Relaxed structures: Ti3Re8Al

In Ti3Re8Al, a fraction x of the Ti atoms was replaced by Zr. Every composition used one cell of 12 atoms with 3 of these sites, and the atoms and the lattice relaxed.

ZrTi2Re8Al (P3m1), relaxed in PBEsol (Quantum ESPRESSO):
{"group": "P3m1", "cell": {"a": 5.154, "c": 8.417}, "sites": [["Al", "1b", "1/3", "2/3", 0.8716], ["Re", "1c", "2/3", "1/3", 0.4361], ["Re", "1c", "2/3", "1/3", 0.9393], ["Re", "3d", 0.0122, 0.5061, 0.193], ["Re", "3d", 0.3229, 0.1614, 0.686], ["Ti", "1a", 0, 0, 0.3785], ["Ti", "1b", "1/3", "2/3", 0.5126], ["Zr", "1a", 0, 0, 0.9991]]}

Zr2TiRe8Al (P3m1), relaxed in PBEsol (Quantum ESPRESSO):
{"group": "P3m1", "cell": {"a": 5.186, "c": 8.466}, "sites": [["Al", "1b", "1/3", "2/3", 0.8763], ["Re", "1c", "2/3", "1/3", 0.4362], ["Re", "1c", "2/3", "1/3", 0.9396], ["Re", "3d", 0.0113, 0.5056, 0.1908], ["Re", "3d", 0.3228, 0.1614, 0.6889], ["Ti", "1a", 0, 0, 0.3752], ["Zr", "1a", 0, 0, 0.9993], ["Zr", "1b", "1/3", "2/3", 0.5083]]}

Zr3Re8Al (P3m1), relaxed in PBEsol (Quantum ESPRESSO):
{"group": "P3m1", "cell": {"a": 5.214, "c": 8.523}, "sites": [["Al", "1b", "1/3", "2/3", 0.8768], ["Re", "1c", "2/3", "1/3", 0.4354], ["Re", "1c", "2/3", "1/3", 0.9395], ["Re", "3d", 0.0114, 0.5057, 0.188], ["Re", "3d", 0.3237, 0.1618, 0.6908], ["Zr", "1a", 0, 0, 0.3762], ["Zr", "1a", 0, 0, 0.9971], ["Zr", "1b", "1/3", "2/3", 0.5126]]}
